Relaxed structures from a DFT study of an adlayer of CN on Si-terminated MnP-type RhSi(011) (axes b < a < c)

They can include metastable forms and reference structures, such as a clean host or a free molecule. Learned potentials proposed many of the starting structures, and made any amorphous part.

A slab (C14N14Rh48Si48), relaxed in rev-vdW-DF2 with the first 48 atoms held:
124
Lattice="13.2151 0 0 -5.5688 11.9845 0 0 0 25" pbc="T T F"
Si 12.645 1.027 6
Si 5.431 1.414 6
Si 7.949 4.023 6
Si 0.735 4.41 6
Si 3.253 7.019 6
Si 9.255 7.406 6
Si -1.443 10.016 6
Si 4.559 10.403 6
Rh 10.353 0.718 6.726
Rh 1.421 2.201 6.726
Rh 5.657 3.714 6.726
Rh 9.94 5.197 6.726
Rh 0.961 6.71 6.726
Rh 5.244 8.194 6.726
Rh -3.735 9.707 6.726
Rh 0.548 11.19 6.726
Rh 3.475 0.243 6.992
Rh 7.711 1.756 6.992
Rh -1.221 3.239 6.992
Rh 3.015 4.752 6.992
Rh 7.298 6.235 6.992
Rh -1.681 7.748 6.992
Rh 2.602 9.231 6.992
Rh 6.838 10.744 6.992
Si 3.701 2.543 7.718
Si 9.702 2.93 7.718
Si -0.995 5.539 7.718
Si 5.006 5.926 7.718
Si 7.524 8.535 7.718
Si 0.31 8.922 7.718
Si 2.828 11.531 7.718
Si -4.386 11.918 7.718
Si 0.161 2.173 8.795
Si 6.162 2.559 8.795
Si 8.68 5.169 8.795
Si 1.466 5.556 8.795
Si 3.984 8.165 8.795
Si -3.23 8.552 8.795
Si -0.712 11.161 8.795
Si 5.289 11.548 8.795
Rh 6.848 0.35 9.521
Rh 11.084 1.863 9.521
Rh 2.152 3.346 9.521
Rh 6.388 4.859 9.521
Rh -2.544 6.343 9.521
Rh 1.692 7.856 9.521
Rh 5.975 9.339 9.521
Rh -3.004 10.852 9.521
Rh 4.178 1.369 9.749
Rh -0.959 8.911 9.715
Rh 7.572 11.895 9.707
Rh 8.434 2.905 9.787
Rh -0.493 4.364 9.769
Rh 3.738 5.907 9.757
Rh 8.037 7.388 9.808
Rh 3.356 10.378 9.806
Si 1.887 1.089 10.492
Si 4.417 3.704 10.452
Si -0.278 6.691 10.46
Si 5.731 7.069 10.514
Si 8.253 9.704 10.465
Si 1.071 10.054 10.491
Si 9.156 0.719 10.57
Si 10.428 4.088 10.556
Si 5.537 0.375 11.501
Si 11.642 0.641 11.516
Si 0.889 3.331 11.59
Si 6.946 3.749 11.627
Si 9.429 6.382 11.567
Si 2.207 6.752 11.567
Si -2.49 9.728 11.619
Si 4.792 9.391 11.654
Rh -1.716 7.532 12.162
Rh 6.868 10.483 12.192
Rh 7.535 1.458 12.299
Rh 11.793 2.967 12.272
Rh 2.879 4.539 12.275
Rh 2.422 8.937 12.309
Rh 3.316 0.074 12.402
Rh 4.925 2.588 12.393
Rh 7.11 6 12.385
Rh -0.193 10.105 12.427
Rh 0.318 5.683 12.478
Rh 4.513 7.1 12.514
Rh 0.702 1.069 12.622
Rh 9.353 4.342 12.625
Rh 8.784 8.504 12.577
Rh 4.18 11.56 12.57
Si 2.663 2.332 13.325
Si 5.116 4.862 13.313
Si 6.483 8.316 13.347
Si 0.383 7.933 13.351
Si -4.223 10.836 13.359
Si 10.702 1.379 13.812
Si -2.41 6.002 13.823
Si 1.092 11.611 13.769
C 8.455 1.987 13.862
C -1.418 3.954 13.874
C 1.923 4.953 13.989
C 3.071 8.117 13.995
C 4.282 0.018 14.056
C 7.778 5.225 14.096
C 3.296 10.991 14.247
C -0.252 0.953 14.338
C 9.354 7.797 14.295
N 9.326 2.126 14.691
N 5.22 0.078 14.805
N -1.498 4.767 14.771
N 3.551 7.487 14.875
N 2.319 11.067 14.949
N 11.968 0.973 15.011
N 1.4 5.115 15.033
N -3.231 7.073 15.011
C 5.074 4.62 15.13
N 8.124 4.79 15.137
C 6.275 8.7 15.131
C 2.622 2.246 15.162
C 0.258 8.091 15.176
C -3.921 10.677 15.169
N 6.186 9.094 16.225
N 2.57 2.028 16.306
N 4.972 4.376 16.266
N 0.02 8.33 16.294
N -3.672 10.541 16.3

A slab (C14N14Rh48Si48), relaxed in rev-vdW-DF2 with the first 48 atoms held:
124
Lattice="13.2151 0 0 -5.5688 11.9845 0 0 0 25" pbc="T T F"
Si 12.645 1.027 6
Si 5.431 1.414 6
Si 7.949 4.023 6
Si 0.735 4.41 6
Si 3.253 7.019 6
Si 9.255 7.406 6
Si -1.443 10.016 6
Si 4.559 10.403 6
Rh 10.353 0.718 6.726
Rh 1.421 2.201 6.726
Rh 5.657 3.714 6.726
Rh 9.94 5.197 6.726
Rh 0.961 6.71 6.726
Rh 5.244 8.194 6.726
Rh -3.735 9.707 6.726
Rh 0.548 11.19 6.726
Rh 3.475 0.243 6.992
Rh 7.711 1.756 6.992
Rh -1.221 3.239 6.992
Rh 3.015 4.752 6.992
Rh 7.298 6.235 6.992
Rh -1.681 7.748 6.992
Rh 2.602 9.231 6.992
Rh 6.838 10.744 6.992
Si 3.701 2.543 7.718
Si 9.702 2.93 7.718
Si -0.995 5.539 7.718
Si 5.006 5.926 7.718
Si 7.524 8.535 7.718
Si 0.31 8.922 7.718
Si 2.828 11.531 7.718
Si -4.386 11.918 7.718
Si 0.161 2.173 8.795
Si 6.162 2.559 8.795
Si 8.68 5.169 8.795
Si 1.466 5.556 8.795
Si 3.984 8.165 8.795
Si -3.23 8.552 8.795
Si -0.712 11.161 8.795
Si 5.289 11.548 8.795
Rh 6.848 0.35 9.521
Rh 11.084 1.863 9.521
Rh 2.152 3.346 9.521
Rh 6.388 4.859 9.521
Rh -2.544 6.343 9.521
Rh 1.692 7.856 9.521
Rh 5.975 9.339 9.521
Rh -3.004 10.852 9.521
Rh -0.478 4.386 9.742
Rh -0.959 8.905 9.738
Rh 4.185 1.367 9.75
Rh 8.433 2.894 9.798
Rh 3.734 5.897 9.754
Rh 8.041 7.382 9.777
Rh 3.357 10.386 9.76
Rh 7.573 11.905 9.795
Si 4.42 3.7 10.445
Si 1.072 10.079 10.44
Si 1.914 1.088 10.498
Si 10.458 4.041 10.525
Si -0.275 6.681 10.477
Si 5.742 7.071 10.469
Si 8.25 9.688 10.481
Si 9.155 0.705 10.583
Si 5.563 0.414 11.507
Si 9.439 6.309 11.539
Si 11.671 0.794 11.584
Si 0.888 3.345 11.603
Si 6.947 3.73 11.622
Si 2.237 6.759 11.625
Si 4.756 9.399 11.61
Si -2.472 9.79 11.613
Rh -1.751 7.578 12.139
Rh -1.398 3.108 12.249
Rh 2.429 9.057 12.216
Rh 2.892 4.565 12.287
Rh 7.142 6.016 12.283
Rh 6.751 10.482 12.34
Rh 7.571 1.48 12.366
Rh 4.936 2.607 12.398
Rh 4.521 7.105 12.422
Rh -0.182 10.141 12.383
Rh 3.343 0.094 12.455
Rh 0.239 5.581 12.507
Rh 8.817 8.52 12.527
Rh 0.707 1.084 12.611
Rh 9.332 4.228 12.555
Rh 4.279 11.786 12.623
Si 0.427 7.918 13.199
Si 2.687 2.331 13.326
Si 5.155 4.887 13.257
Si 6.533 8.189 13.334
Si -4.221 10.844 13.377
Si -1.891 5.094 13.735
Si 1.151 11.669 13.72
Si 10.699 1.771 13.864
C -3.322 7.608 13.934
C 2.576 9.898 13.913
C 8.424 1.978 13.975
C 1.94 4.969 13.976
C 7.897 5.34 14.011
C 5.755 10.707 14.058
C -1.217 11.947 14.082
N -2.473 6.801 14.219
C -0.22 1.244 14.335
N 2.327 10.755 14.733
N 5.306 0.009 14.818
N 9.235 2.164 14.853
N 1.229 5.232 14.885
N 12.036 1.436 15.021
C 0.33 8.11 15.024
C 5.141 4.712 15.082
N 8.297 4.989 15.063
N 5.221 10.792 15.107
C 2.645 2.305 15.163
C 6.439 8.05 15.161
C -3.999 10.656 15.19
N -1.69 4.545 15.364
N 0.157 8.375 16.147
N 5.018 4.537 16.229
N 2.629 2.138 16.317
N 6.394 7.826 16.304
N -3.828 10.522 16.336
C -1.561 4.178 16.488

A slab (C14N14Rh48Si48), relaxed in rev-vdW-DF2 with the first 48 atoms held:
124
Lattice="13.2151 0 0 -5.5688 11.9845 0 0 0 25" pbc="T T F"
Si 12.645 1.027 6
Si 5.431 1.414 6
Si 7.949 4.023 6
Si 0.735 4.41 6
Si 3.253 7.019 6
Si 9.255 7.406 6
Si -1.443 10.016 6
Si 4.559 10.403 6
Rh 10.353 0.718 6.726
Rh 1.421 2.201 6.726
Rh 5.657 3.714 6.726
Rh 9.94 5.197 6.726
Rh 0.961 6.71 6.726
Rh 5.244 8.194 6.726
Rh -3.735 9.707 6.726
Rh 0.548 11.19 6.726
Rh 3.475 0.243 6.992
Rh 7.711 1.756 6.992
Rh -1.221 3.239 6.992
Rh 3.015 4.752 6.992
Rh 7.298 6.235 6.992
Rh -1.681 7.748 6.992
Rh 2.602 9.231 6.992
Rh 6.838 10.744 6.992
Si 3.701 2.543 7.718
Si 9.702 2.93 7.718
Si -0.995 5.539 7.718
Si 5.006 5.926 7.718
Si 7.524 8.535 7.718
Si 0.31 8.922 7.718
Si 2.828 11.531 7.718
Si -4.386 11.918 7.718
Si 0.161 2.173 8.795
Si 6.162 2.559 8.795
Si 8.68 5.169 8.795
Si 1.466 5.556 8.795
Si 3.984 8.165 8.795
Si -3.23 8.552 8.795
Si -0.712 11.161 8.795
Si 5.289 11.548 8.795
Rh 6.848 0.35 9.521
Rh 11.084 1.863 9.521
Rh 2.152 3.346 9.521
Rh 6.388 4.859 9.521
Rh -2.544 6.343 9.521
Rh 1.692 7.856 9.521
Rh 5.975 9.339 9.521
Rh -3.004 10.852 9.521
Rh -0.482 4.376 9.748
Rh -0.959 8.914 9.731
Rh 4.177 1.355 9.761
Rh 8.436 2.9 9.812
Rh 3.727 5.868 9.757
Rh 8.029 7.381 9.779
Rh 3.348 10.377 9.799
Rh 7.576 11.883 9.794
Si 1.918 1.074 10.507
Si 4.401 3.683 10.472
Si 10.447 4.083 10.52
Si -0.274 6.713 10.459
Si 5.746 7.052 10.463
Si 8.271 9.678 10.505
Si 1.068 10.066 10.502
Si 9.126 0.705 10.557
Si 5.508 0.335 11.502
Si 11.643 0.661 11.531
Si 9.386 6.358 11.526
Si 2.216 6.685 11.49
Si 0.942 3.358 11.596
Si 6.891 3.696 11.58
Si 4.754 9.308 11.595
Si -2.506 9.823 11.627
Rh -1.384 3.014 12.228
Rh -1.8 7.553 12.191
Rh 7.541 1.478 12.327
Rh 7.11 5.949 12.304
Rh 2.456 9.003 12.308
Rh 4.905 2.582 12.424
Rh 4.511 7.027 12.405
Rh 6.705 10.425 12.37
Rh 2.895 4.571 12.46
Rh 0.28 5.692 12.463
Rh -0.149 10.153 12.468
Rh 3.315 0.113 12.56
Rh 0.661 1.028 12.588
Rh 9.333 4.275 12.586
Rh 8.739 8.51 12.603
Rh 4.217 11.694 12.579
Si 5.19 4.814 13.323
Si 2.613 2.323 13.358
Si 6.459 8.123 13.361
Si -4.232 10.82 13.387
C -1.077 4.124 13.723
Si -2.541 5.886 13.748
Si 1.259 7.521 13.709
C -0.885 8.245 13.703
Si 10.689 1.582 13.801
Si 1.054 11.796 13.763
C 8.445 1.997 13.89
C 2.552 10.092 13.853
C 7.744 5.133 14.022
C 2.403 5.486 14.078
C 5.692 10.617 14.081
C 4.321 0.098 14.184
C -0.254 1.113 14.317
C 9.252 7.702 14.319
N -1.175 4.995 14.577
N -0.073 8.381 14.61
N 2.268 10.887 14.728
N 9.282 2.176 14.751
N 2.115 6.388 14.834
N 5.281 0.215 14.911
N 11.997 1.298 15.003
N 9.867 6.913 14.981
N 7.962 4.718 15.105
N 5.177 10.65 15.142
C 2.307 2.491 15.171
C 5.08 4.634 15.152
C 6.297 7.939 15.185
C -4.004 10.673 15.213
N 2.012 2.608 16.293
N 4.839 4.438 16.276
N 6.221 7.674 16.318
N -3.787 10.556 16.353

A slab (C14N14Rh48Si48), relaxed in rev-vdW-DF2 with the first 48 atoms held:
124
Lattice="13.2151 0 0 -5.5688 11.9845 0 0 0 25" pbc="T T F"
Si 12.645 1.027 6
Si 5.431 1.414 6
Si 7.949 4.023 6
Si 0.735 4.41 6
Si 3.253 7.019 6
Si 9.255 7.406 6
Si -1.443 10.016 6
Si 4.559 10.403 6
Rh 10.353 0.718 6.726
Rh 1.421 2.201 6.726
Rh 5.657 3.714 6.726
Rh 9.94 5.197 6.726
Rh 0.961 6.71 6.726
Rh 5.244 8.194 6.726
Rh -3.735 9.707 6.726
Rh 0.548 11.19 6.726
Rh 3.475 0.243 6.992
Rh 7.711 1.756 6.992
Rh -1.221 3.239 6.992
Rh 3.015 4.752 6.992
Rh 7.298 6.235 6.992
Rh -1.681 7.748 6.992
Rh 2.602 9.231 6.992
Rh 6.838 10.744 6.992
Si 3.701 2.543 7.718
Si 9.702 2.93 7.718
Si -0.995 5.539 7.718
Si 5.006 5.926 7.718
Si 7.524 8.535 7.718
Si 0.31 8.922 7.718
Si 2.828 11.531 7.718
Si -4.386 11.918 7.718
Si 0.161 2.173 8.795
Si 6.162 2.559 8.795
Si 8.68 5.169 8.795
Si 1.466 5.556 8.795
Si 3.984 8.165 8.795
Si -3.23 8.552 8.795
Si -0.712 11.161 8.795
Si 5.289 11.548 8.795
Rh 6.848 0.35 9.521
Rh 11.084 1.863 9.521
Rh 2.152 3.346 9.521
Rh 6.388 4.859 9.521
Rh -2.544 6.343 9.521
Rh 1.692 7.856 9.521
Rh 5.975 9.339 9.521
Rh -3.004 10.852 9.521
Rh 4.183 1.365 9.746
Rh 3.729 5.891 9.743
Rh -0.964 8.909 9.703
Rh 8.435 2.897 9.8
Rh -0.488 4.37 9.764
Rh 8.036 7.38 9.786
Rh 3.351 10.382 9.771
Rh 7.571 11.884 9.784
Si 4.418 3.699 10.449
Si 1.06 10.069 10.438
Si 1.911 1.079 10.484
Si 10.43 4.095 10.547
Si -0.285 6.694 10.451
Si 5.738 7.056 10.471
Si 8.261 9.68 10.492
Si 9.13 0.71 10.556
Si 5.54 0.376 11.497
Si 11.655 0.68 11.534
Si 0.904 3.329 11.582
Si 6.937 3.712 11.612
Si 9.43 6.387 11.56
Si 2.202 6.726 11.606
Si 4.722 9.34 11.596
Si -2.522 9.739 11.625
Rh -1.736 7.542 12.143
Rh 2.39 9.022 12.22
Rh 7.556 1.458 12.346
Rh 11.809 3.017 12.263
Rh 2.883 4.532 12.279
Rh 7.109 5.973 12.306
Rh 6.706 10.432 12.349
Rh 3.317 0.076 12.44
Rh 4.93 2.575 12.391
Rh 4.489 7.06 12.413
Rh -0.223 10.108 12.366
Rh 0.297 5.653 12.459
Rh 0.684 1.05 12.587
Rh 9.351 4.338 12.618
Rh 8.751 8.52 12.591
Rh 4.233 11.698 12.558
Si 2.669 2.317 13.311
Si 5.122 4.84 13.281
Si 0.369 7.921 13.281
Si 6.458 8.135 13.365
Si -4.235 10.837 13.373
Si 1.118 11.645 13.702
Si 10.688 1.54 13.849
C -1.29 4.05 13.839
Si -2.433 6.024 13.806
C 8.439 1.972 13.929
C 2.543 9.868 13.915
C 2.023 5.069 14.004
C 7.771 5.197 14.029
C 5.713 10.619 14.066
C -1.243 11.944 14.069
C -0.222 1.125 14.325
C 9.304 7.786 14.32
N -1.401 4.86 14.733
N 2.298 10.741 14.721
N 5.28 0.009 14.804
N 9.281 2.138 14.786
N 12.028 1.282 15.016
N -3.271 7.053 15.017
C 2.567 2.281 15.147
C 5.061 4.668 15.106
N 8.075 4.778 15.089
N 1.6 5.37 15.061
C 0.333 8.1 15.108
N 5.182 10.684 15.118
C 6.329 7.969 15.19
C -4.019 10.694 15.196
N 4.913 4.478 16.247
N 0.151 8.364 16.23
N 2.49 2.104 16.297
N 6.296 7.72 16.329
N -3.861 10.569 16.344

A slab (C16N16Rh48Si48), relaxed in rev-vdW-DF2 with the first 48 atoms held:
128
Lattice="13.2151 0 0 -5.5688 11.9845 0 0 0 25" pbc="T T F"
Si 12.645 1.027 6
Si 5.431 1.414 6
Si 7.949 4.023 6
Si 0.735 4.41 6
Si 3.253 7.019 6
Si 9.255 7.406 6
Si -1.443 10.016 6
Si 4.559 10.403 6
Rh 10.353 0.718 6.726
Rh 1.421 2.201 6.726
Rh 5.657 3.714 6.726
Rh 9.94 5.197 6.726
Rh 0.961 6.71 6.726
Rh 5.244 8.194 6.726
Rh -3.735 9.707 6.726
Rh 0.548 11.19 6.726
Rh 3.475 0.243 6.992
Rh 7.711 1.756 6.992
Rh -1.221 3.239 6.992
Rh 3.015 4.752 6.992
Rh 7.298 6.235 6.992
Rh -1.681 7.748 6.992
Rh 2.602 9.231 6.992
Rh 6.838 10.744 6.992
Si 3.701 2.543 7.718
Si 9.702 2.93 7.718
Si -0.995 5.539 7.718
Si 5.006 5.926 7.718
Si 7.524 8.535 7.718
Si 0.31 8.922 7.718
Si 2.828 11.531 7.718
Si -4.386 11.918 7.718
Si 0.161 2.173 8.795
Si 6.162 2.559 8.795
Si 8.68 5.169 8.795
Si 1.466 5.556 8.795
Si 3.984 8.165 8.795
Si -3.23 8.552 8.795
Si -0.712 11.161 8.795
Si 5.289 11.548 8.795
Rh 6.848 0.35 9.521
Rh 11.084 1.863 9.521
Rh 2.152 3.346 9.521
Rh 6.388 4.859 9.521
Rh -2.544 6.343 9.521
Rh 1.692 7.856 9.521
Rh 5.975 9.339 9.521
Rh -3.004 10.852 9.521
Rh 4.216 1.389 9.779
Rh 8.439 2.911 9.78
Rh -0.48 4.386 9.779
Rh 3.743 5.907 9.779
Rh 8.04 7.382 9.779
Rh -0.953 8.903 9.779
Rh 3.344 10.378 9.779
Rh 7.566 11.9 9.779
Si 9.128 0.7 10.485
Si 1.921 1.083 10.485
Si 4.432 3.696 10.485
Si 10.44 4.079 10.485
Si -0.264 6.692 10.485
Si 5.744 7.075 10.485
Si 8.255 9.688 10.485
Si 1.048 10.071 10.485
Si 5.647 0.393 11.596
Si 11.628 0.793 11.596
Si 0.951 3.389 11.596
Si 6.932 3.789 11.596
Si 9.47 6.385 11.596
Si 2.236 6.785 11.596
Si 4.774 9.381 11.596
Si -2.46 9.781 11.596
Rh 3.352 0.08 12.306
Rh 7.615 1.575 12.306
Rh -1.344 3.076 12.306
Rh 2.919 4.571 12.306
Rh 7.175 6.072 12.306
Rh -1.777 7.567 12.306
Rh 2.479 9.068 12.306
Rh 6.743 10.563 12.305
Rh 0.701 1.134 12.485
Rh 4.992 2.612 12.485
Rh 9.221 4.13 12.485
Rh 0.296 5.608 12.485
Rh 4.525 7.126 12.485
Rh 8.816 8.604 12.485
Rh -0.171 10.122 12.485
Rh 4.12 11.601 12.485
Si 9.84 1.947 13.35
Si 2.751 2.253 13.349
Si 5.144 4.943 13.35
Si -1.945 5.249 13.349
Si 0.448 7.939 13.35
Si 6.575 8.246 13.349
Si -4.248 10.935 13.35
Si 1.878 11.242 13.349
C 6.6 1.845 13.988
C -0.672 2.268 13.988
C 1.904 4.84 13.988
C 7.847 5.264 13.988
C -2.792 7.837 13.988
C 3.151 8.26 13.988
C 5.727 10.833 13.987
C -1.545 11.257 13.988
N -0.205 1.582 14.832
N 5.781 1.979 14.832
N 8.314 4.578 14.832
N 1.085 4.974 14.832
N 3.619 7.575 14.832
N -3.611 7.971 14.832
N -1.078 10.57 14.832
N 4.909 10.967 14.832
C 9.834 1.899 15.17
C 2.71 2.227 15.17
C 5.138 4.894 15.17
C -1.985 5.224 15.17
C 0.442 7.891 15.17
C 6.533 8.22 15.169
C -4.254 10.887 15.17
C 1.838 11.215 15.17
N 9.728 1.881 16.331
N 2.738 2.124 16.331
N 5.032 4.876 16.331
N -1.955 5.121 16.331
N 0.336 7.873 16.331
N 6.562 8.117 16.331
N -4.36 10.868 16.331
N 1.868 11.113 16.331

A slab (C16N16Rh48Si48), relaxed in rev-vdW-DF2 with the first 48 atoms held:
128
Lattice="13.2151 0 0 -5.5688 11.9845 0 0 0 25" pbc="T T F"
Si 12.645 1.027 6
Si 5.431 1.414 6
Si 7.949 4.023 6
Si 0.735 4.41 6
Si 3.253 7.019 6
Si 9.255 7.406 6
Si -1.443 10.016 6
Si 4.559 10.403 6
Rh 10.353 0.718 6.726
Rh 1.421 2.201 6.726
Rh 5.657 3.714 6.726
Rh 9.94 5.197 6.726
Rh 0.961 6.71 6.726
Rh 5.244 8.194 6.726
Rh -3.735 9.707 6.726
Rh 0.548 11.19 6.726
Rh 3.475 0.243 6.992
Rh 7.711 1.756 6.992
Rh -1.221 3.239 6.992
Rh 3.015 4.752 6.992
Rh 7.298 6.235 6.992
Rh -1.681 7.748 6.992
Rh 2.602 9.231 6.992
Rh 6.838 10.744 6.992
Si 3.701 2.543 7.718
Si 9.702 2.93 7.718
Si -0.995 5.539 7.718
Si 5.006 5.926 7.718
Si 7.524 8.535 7.718
Si 0.31 8.922 7.718
Si 2.828 11.531 7.718
Si -4.386 11.918 7.718
Si 0.161 2.173 8.795
Si 6.162 2.559 8.795
Si 8.68 5.169 8.795
Si 1.466 5.556 8.795
Si 3.984 8.165 8.795
Si -3.23 8.552 8.795
Si -0.712 11.161 8.795
Si 5.289 11.548 8.795
Rh 6.848 0.35 9.521
Rh 11.084 1.863 9.521
Rh 2.152 3.346 9.521
Rh 6.388 4.859 9.521
Rh -2.544 6.343 9.521
Rh 1.692 7.856 9.521
Rh 5.975 9.339 9.521
Rh -3.004 10.852 9.521
Rh 4.221 1.394 9.734
Rh -0.475 4.391 9.734
Rh 8.044 7.387 9.735
Rh 3.348 10.383 9.735
Rh 8.446 2.908 9.816
Rh 3.75 5.903 9.815
Rh -0.946 8.9 9.816
Rh 7.573 11.896 9.815
Si 1.938 1.092 10.48
Si 10.457 4.089 10.48
Si -0.279 6.683 10.55
Si 5.761 7.084 10.48
Si 8.241 9.678 10.55
Si 1.065 10.08 10.48
Si 9.113 0.691 10.55
Si 4.418 3.686 10.55
Si 5.631 0.443 11.589
Si 11.629 0.794 11.556
Si 0.934 3.441 11.59
Si 6.933 3.791 11.557
Si 9.454 6.436 11.59
Si 2.236 6.787 11.556
Si 4.758 9.431 11.591
Si -2.459 9.783 11.556
Rh 3.365 0.165 12.16
Rh -1.332 3.161 12.16
Rh 7.187 6.157 12.161
Rh 2.491 9.152 12.161
Rh 7.532 1.565 12.388
Rh 2.837 4.562 12.387
Rh -1.86 7.557 12.387
Rh 6.66 10.555 12.387
Rh 0.669 1.085 12.58
Rh 4.998 2.789 12.622
Rh 9.188 4.08 12.58
Rh 0.302 5.784 12.621
Rh 4.493 7.078 12.58
Rh 8.821 8.78 12.62
Rh -0.203 10.073 12.58
Rh 4.125 11.776 12.621
Si 2.73 2.261 13.335
Si -1.966 5.257 13.335
Si 6.554 8.252 13.335
Si 1.857 11.248 13.335
Si 9.756 1.974 13.781
Si 5.061 4.97 13.781
Si 0.365 7.966 13.781
Si -4.334 10.963 13.781
C -0.597 1.714 13.938
C 7.923 4.709 13.938
C 3.227 7.705 13.94
C -1.471 10.702 13.938
C 6.479 1.818 14.046
C 1.784 4.814 14.045
C -2.912 7.811 14.045
C 5.607 10.807 14.046
N 11.541 2.127 14.278
N 6.846 5.123 14.279
N 2.15 8.118 14.279
N -2.549 11.116 14.276
N 5.7 1.982 14.924
N 1.004 4.977 14.923
N -3.692 7.976 14.923
N 4.828 10.971 14.923
C 2.588 2.098 15.153
C -2.108 5.095 15.154
C 6.412 8.09 15.154
C 1.716 11.087 15.154
C 9.108 1.996 15.498
C 4.413 4.992 15.499
C -0.284 7.988 15.497
C -4.98 10.984 15.499
N 2.462 1.854 16.287
N -2.236 4.851 16.287
N 6.284 7.848 16.288
N 1.587 10.844 16.288
N 8.651 2.042 16.569
N 3.956 5.038 16.57
N -0.742 8.032 16.568
N 7.781 11.029 16.571

A slab (C16N16Rh48Si48), relaxed in rev-vdW-DF2 with the first 48 atoms held:
128
Lattice="13.2151 0 0 -5.5688 11.9845 0 0 0 25" pbc="T T F"
Si 12.645 1.027 6
Si 5.431 1.414 6
Si 7.949 4.023 6
Si 0.735 4.41 6
Si 3.253 7.019 6
Si 9.255 7.406 6
Si -1.443 10.016 6
Si 4.559 10.403 6
Rh 10.353 0.718 6.726
Rh 1.421 2.201 6.726
Rh 5.657 3.714 6.726
Rh 9.94 5.197 6.726
Rh 0.961 6.71 6.726
Rh 5.244 8.194 6.726
Rh -3.735 9.707 6.726
Rh 0.548 11.19 6.726
Rh 3.475 0.243 6.992
Rh 7.711 1.756 6.992
Rh -1.221 3.239 6.992
Rh 3.015 4.752 6.992
Rh 7.298 6.235 6.992
Rh -1.681 7.748 6.992
Rh 2.602 9.231 6.992
Rh 6.838 10.744 6.992
Si 3.701 2.543 7.718
Si 9.702 2.93 7.718
Si -0.995 5.539 7.718
Si 5.006 5.926 7.718
Si 7.524 8.535 7.718
Si 0.31 8.922 7.718
Si 2.828 11.531 7.718
Si -4.386 11.918 7.718
Si 0.161 2.173 8.795
Si 6.162 2.559 8.795
Si 8.68 5.169 8.795
Si 1.466 5.556 8.795
Si 3.984 8.165 8.795
Si -3.23 8.552 8.795
Si -0.712 11.161 8.795
Si 5.289 11.548 8.795
Rh 6.848 0.35 9.521
Rh 11.084 1.863 9.521
Rh 2.152 3.346 9.521
Rh 6.388 4.859 9.521
Rh -2.544 6.343 9.521
Rh 1.692 7.856 9.521
Rh 5.975 9.339 9.521
Rh -3.004 10.852 9.521
Rh 4.216 1.389 9.78
Rh 8.438 2.91 9.778
Rh -0.48 4.385 9.78
Rh 3.743 5.907 9.779
Rh 8.039 7.381 9.779
Rh -0.954 8.902 9.778
Rh 3.343 10.377 9.779
Rh 7.566 11.899 9.779
Si 9.128 0.699 10.486
Si 1.919 1.082 10.486
Si 4.432 3.696 10.485
Si 10.438 4.078 10.485
Si -0.264 6.691 10.485
Si 5.743 7.075 10.485
Si 8.256 9.688 10.485
Si 1.046 10.071 10.486
Si 5.644 0.392 11.596
Si 11.627 0.791 11.596
Si 0.95 3.388 11.595
Si 6.933 3.787 11.595
Si 9.469 6.384 11.595
Si 2.236 6.783 11.595
Si 4.774 9.381 11.595
Si -2.459 9.78 11.595
Rh 3.35 0.078 12.306
Rh 7.612 1.573 12.305
Rh -1.345 3.074 12.306
Rh 2.918 4.57 12.305
Rh 7.174 6.07 12.305
Rh -1.777 7.566 12.305
Rh 2.478 9.065 12.305
Rh 6.742 10.562 12.304
Rh 0.701 1.134 12.487
Rh 4.991 2.613 12.486
Rh 9.222 4.131 12.487
Rh 0.296 5.608 12.486
Rh 4.526 7.126 12.486
Rh 8.816 8.604 12.486
Rh -0.17 10.125 12.489
Rh 4.12 11.601 12.487
Si 9.839 1.946 13.348
Si 5.143 4.942 13.35
Si 0.447 7.938 13.348
Si 2.75 2.253 13.351
Si -1.945 5.248 13.351
Si 6.575 8.244 13.35
Si -4.249 10.934 13.351
Si 1.884 11.233 13.361
C 6.6 1.855 13.986
C -0.672 2.272 13.99
C 1.907 4.846 13.989
C 7.849 5.268 13.989
C -2.79 7.84 13.989
C 3.155 8.261 13.987
C 5.735 10.837 13.99
C -1.545 11.259 13.99
N -0.203 1.593 14.839
N 5.787 1.997 14.834
N 8.319 4.59 14.837
N 1.093 4.99 14.836
N 3.621 7.587 14.84
N -3.604 7.979 14.836
N -1.083 10.579 14.841
N 4.926 10.974 14.843
N 1.853 11.22 15.066
C 9.82 1.9 15.17
C 2.716 2.226 15.172
C 5.132 4.902 15.171
C -1.978 5.222 15.172
C 0.445 7.904 15.17
C 6.54 8.217 15.171
C -4.261 10.892 15.172
N 9.697 1.876 16.329
N 2.754 2.126 16.333
N 5.026 4.896 16.332
N -1.941 5.123 16.334
N 0.354 7.915 16.333
N 6.575 8.118 16.333
N -4.368 10.884 16.333
C 1.887 11.119 16.256
